Relaxed structures: Fm-3m Pd(100) on Pnma CaSnO3(010)

4 cells of Pd(100) on 1 of CaSnO3(010), with [01-1] along [001]; the film is strained by +3.1% and +0.0% in the plane and −2.4% along its normal. The learned potential PET-MAD placed the film on the substrate, for up to three pairs of terminations. DFT then relaxed up to 6 Å on each side of the interface, with the rest of the substrate held and the rest of the film rigid, and the same atoms of each slab alone.

The interface (Ca10O30Pd24Sn10), relaxed in r2SCAN+rVV10:
74
Lattice="5.5101 0 0 0 5.6828 0 0 0 43.2" pbc="T T F"
O 3.226 2.615 6.859
O 5.038 5.455 6.86
Ca 2.883 0.353 7.048
Ca 5.385 3.196 7.049
O 1.038 1.751 8.425
O 1.718 4.591 8.425
Sn 0.018 0.011 8.817
Sn 2.738 2.852 8.816
O 3.804 1.102 9.237
O 4.463 3.944 9.238
O 0.571 0.222 10.791
Ca 5.439 2.531 10.805
O 2.184 3.063 10.791
Ca 2.826 5.372 10.805
O 3.842 1.141 12.334
O 4.423 3.982 12.334
Sn 0 0 12.759
Sn 2.755 2.841 12.759
O 1.087 1.7 13.185
O 1.668 4.542 13.185
Ca 2.678 0.306 14.73
O 3.325 2.624 14.73
Ca 0.077 3.147 14.73
O 4.94 5.465 14.73
O 1.087 1.7 16.276
O 1.668 4.542 16.276
Sn 0 0 16.702
Sn 2.755 2.841 16.702
O 3.842 1.141 17.127
O 4.423 3.982 17.127
O 0.57 0.218 18.673
Ca 5.433 2.535 18.673
O 2.185 3.059 18.673
Ca 2.832 5.377 18.673
O 3.842 1.14 20.217
O 4.423 3.983 20.223
Sn 0.002 0.002 20.637
Sn 2.757 2.84 20.641
O 1.086 1.705 21.039
O 1.669 4.543 21.046
Ca 2.687 0.299 22.579
O 3.341 2.612 22.618
Ca 0.079 3.142 22.595
O 4.932 5.482 22.612
O 1.168 1.617 24.004
O 1.623 4.478 24.02
Sn 0.051 0.012 24.552
Sn 2.739 2.857 24.575
O 4.554 3.865 24.832
O 3.72 1.037 25.022
Pd 1.994 0.799 26.82
Pd 4.777 0.837 26.917
Pd 4.795 3.646 26.886
Pd 2.014 3.654 26.96
Pd 0.613 2.26 28.824
Pd 3.372 2.257 28.834
Pd 0.611 5.14 28.814
Pd 3.373 5.11 28.838
Pd 1.988 0.854 30.731
Pd 4.744 0.865 30.724
Pd 1.987 3.701 30.72
Pd 4.75 3.702 30.718
Pd 0.613 2.281 32.604
Pd 3.368 2.281 32.604
Pd 0.613 5.123 32.604
Pd 3.368 5.123 32.604
Pd 1.99 0.861 34.485
Pd 4.745 0.861 34.485
Pd 1.99 3.703 34.485
Pd 4.745 3.703 34.485
Pd 0.614 2.283 36.357
Pd 3.369 2.283 36.357
Pd 0.614 5.124 36.357
Pd 3.369 5.124 36.357

The strained slab of Fm-3m Pd(100) alone (Pd24), relaxed in r2SCAN+rVV10:
24
Lattice="5.5101 0 0 0 5.6828 0 0 0 22.4" pbc="T T F"
Pd 2.026 0.857 6.506
Pd 4.781 0.863 6.505
Pd 2.027 3.7 6.506
Pd 4.782 3.704 6.507
Pd 0.646 2.28 8.377
Pd 3.401 2.279 8.376
Pd 0.645 5.122 8.379
Pd 3.401 5.121 8.377
Pd 2.021 0.858 10.259
Pd 4.776 0.859 10.259
Pd 2.021 3.699 10.259
Pd 4.776 3.701 10.259
Pd 0.643 2.278 12.142
Pd 3.398 2.278 12.142
Pd 0.643 5.12 12.142
Pd 3.398 5.12 12.142
Pd 2.02 0.858 14.023
Pd 4.775 0.858 14.023
Pd 2.02 3.699 14.023
Pd 4.775 3.699 14.023
Pd 0.644 2.28 15.895
Pd 3.399 2.28 15.895
Pd 0.644 5.121 15.895
Pd 3.399 5.121 15.895

The interface (Ca10O30Pd24Sn10), relaxed in r2SCAN+rVV10:
74
Lattice="5.5101 0 0 0 5.6828 0 0 0 43.2" pbc="T T F"
O 3.768 1.106 6.673
O 4.495 3.949 6.672
Sn 5.419 0.029 7.084
Sn 2.847 2.871 7.083
O 1.173 1.613 7.422
O 1.582 4.454 7.423
Ca 2.654 0.288 8.955
O 3.332 2.624 9.037
Ca 0.101 3.129 8.955
O 4.933 5.465 9.038
O 1.091 1.69 10.541
O 1.663 4.531 10.542
Sn 2.755 2.835 10.996
Sn 0 5.676 10.997
O 3.842 1.141 11.419
O 4.423 3.982 11.419
O 0.57 0.218 12.965
Ca 5.433 2.535 12.965
O 2.185 3.059 12.965
Ca 2.832 5.377 12.965
O 3.842 1.141 14.511
O 4.423 3.982 14.511
Sn 0 0 14.937
Sn 2.755 2.841 14.937
O 1.087 1.7 15.362
O 1.668 4.542 15.362
Ca 2.678 0.306 16.908
O 3.325 2.624 16.908
Ca 0.077 3.147 16.908
O 4.94 5.465 16.908
O 1.087 1.7 18.454
O 1.668 4.542 18.454
Sn 0 0 18.879
Sn 2.755 2.841 18.879
O 3.842 1.141 19.305
O 4.423 3.982 19.305
O 0.569 0.22 20.845
Ca 5.436 2.533 20.835
O 2.187 3.061 20.845
Ca 2.83 5.374 20.835
O 3.828 1.125 22.401
O 4.439 3.966 22.402
Sn 0.016 0.008 22.819
Sn 2.741 2.849 22.818
O 1.068 1.719 23.211
O 1.689 4.56 23.21
Ca 2.809 0.337 24.616
Ca 5.457 3.178 24.615
O 3.256 2.603 24.783
O 5.014 5.446 24.784
Pd 2.776 2.569 26.912
Pd 0.032 5.411 26.906
Pd 0.033 2.496 27.245
Pd 2.778 5.337 27.246
Pd 1.409 1.088 29.005
Pd 4.151 1.093 29.017
Pd 1.398 3.931 29.005
Pd 4.167 3.932 29.018
Pd 0.029 2.508 30.892
Pd 2.78 2.512 30.916
Pd 2.779 5.349 30.892
Pd 0.028 5.353 30.916
Pd 1.404 1.089 32.788
Pd 4.159 1.089 32.788
Pd 1.404 3.931 32.788
Pd 4.159 3.931 32.788
Pd 0.026 2.511 34.669
Pd 2.781 2.511 34.669
Pd 0.026 5.352 34.669
Pd 2.781 5.352 34.669
Pd 1.405 1.091 36.541
Pd 4.16 1.091 36.541
Pd 1.405 3.932 36.541
Pd 4.16 3.932 36.541
